Relaxed structures from a DFT study of these cases:
- a 2-atom Ti cluster on TiN(111), with a full layer of NH in the places of the next N
- a single Ti adatom on TiN(111), with a full layer of NH in the places of the next N
- a 3-atom Ti cluster on TiN(111), with a full layer of NH in the places of the next N

They can include metastable forms and reference structures, such as a clean host or a free molecule. Learned potentials proposed many of the starting structures, and made any amorphous part.

A slab (H12N48O12Ti51), relaxed in PBEsol with the first 48 atoms held:
123
Lattice="10.3475 0 0 -5.1737 8.9612 0 0 0 28.9" pbc="T T F"
O 1.725 0 2
O 6.898 0 2
O -0.862 1.494 2
O 4.311 1.494 2
O 1.725 2.987 2
O 6.898 2.987 2
O -0.862 4.481 2
O 4.311 4.481 2
O -3.449 5.974 2
O 1.725 5.974 2
O -0.862 7.468 2
O 4.311 7.468 2
Ti 3.449 0 2.95
Ti 8.623 0 2.95
Ti 0.862 1.494 2.95
Ti 6.036 1.494 2.95
Ti -1.725 2.987 2.95
Ti 3.449 2.987 2.95
Ti 0.862 4.481 2.95
Ti 6.036 4.481 2.95
Ti -1.725 5.974 2.95
Ti 3.449 5.974 2.95
Ti -4.312 7.468 2.95
Ti 0.862 7.468 2.95
N 0 0 4.17
N 5.174 0 4.17
N 2.587 1.494 4.17
N 7.761 1.494 4.17
N 0 2.987 4.17
N 5.174 2.987 4.17
N -2.587 4.481 4.17
N 2.587 4.481 4.17
N 0 5.974 4.17
N 5.174 5.974 4.17
N -2.587 7.468 4.17
N 2.587 7.468 4.17
Ti 1.725 0 5.389
Ti 6.898 0 5.389
Ti -0.862 1.494 5.389
Ti 4.311 1.494 5.389
Ti 1.725 2.987 5.389
Ti 6.898 2.987 5.389
Ti -0.862 4.481 5.389
Ti 4.311 4.481 5.389
Ti -3.449 5.974 5.389
Ti 1.725 5.974 5.389
Ti -0.862 7.468 5.389
Ti 4.311 7.468 5.389
N 3.45 0.001 6.6
N 8.622 0 6.6
N 0.861 1.491 6.602
N 6.034 1.497 6.602
N -1.726 2.987 6.6
N 3.45 2.988 6.598
N 0.863 4.481 6.6
N 6.035 4.48 6.598
N -1.721 5.974 6.602
N 3.448 5.976 6.604
N -4.312 7.467 6.6
N 0.863 7.469 6.6
Ti 5.165 0 7.813
Ti 2.595 1.493 7.81
Ti 7.765 1.501 7.813
Ti -0.01 2.991 7.806
Ti 5.171 2.992 7.819
Ti 2.582 4.469 7.809
Ti 7.757 4.473 7.809
Ti 0.005 5.975 7.814
Ti 5.186 5.973 7.809
Ti -2.585 7.478 7.806
Ti 2.58 7.48 7.817
Ti 5.17 8.957 7.814
N 6.881 0.029 9.008
N 4.293 1.508 9.026
N 9.469 1.481 9.021
N 1.711 2.959 9.013
N 6.895 3.01 9.026
N -0.843 4.473 9.019
N 4.315 4.474 8.994
N -3.418 5.972 9.013
N 1.714 5.976 8.996
N -0.843 7.476 9.021
N 4.315 7.478 8.995
N -3.452 8.941 9.019
Ti 3.45 5.974 10.094
Ti 0.85 1.476 10.205
Ti 6.032 1.501 10.197
Ti -1.723 2.987 10.246
Ti 3.402 2.986 10.246
Ti 0.899 4.438 10.24
Ti 6.061 4.521 10.246
Ti -1.704 5.976 10.205
Ti 6.054 7.415 10.24
Ti 0.895 7.518 10.242
Ti -1.725 8.959 10.246
Ti 3.389 8.959 10.241
N 5.167 0.029 11.321
N 2.562 1.477 11.319
N 7.738 1.514 11.321
N -0.005 2.96 11.316
N -2.56 4.494 11.318
N -2.56 7.458 11.316
N 2.568 4.478 11.432
N 0.067 5.978 11.409
N 5.185 5.989 11.432
N 5.137 8.905 11.409
N 5.141 3.045 11.48
N 2.578 7.484 11.453
H 5.5 2.424 12.231
H 0.233 0.426 12.29
H 2.558 1.482 12.343
H 7.785 1.458 12.343
H 0.022 2.997 12.339
H -2.563 4.5 12.342
H -0.485 5.985 12.29
H -2.607 7.453 12.339
H 0.019 8.922 12.343
Ti 4.245 4.595 12.369
Ti 1.795 5.982 12.447
Ti 4.269 7.411 12.446
H 3.495 5.896 13.566
H 0.9 5.996 13.996
H 4.7 8.196 13.996
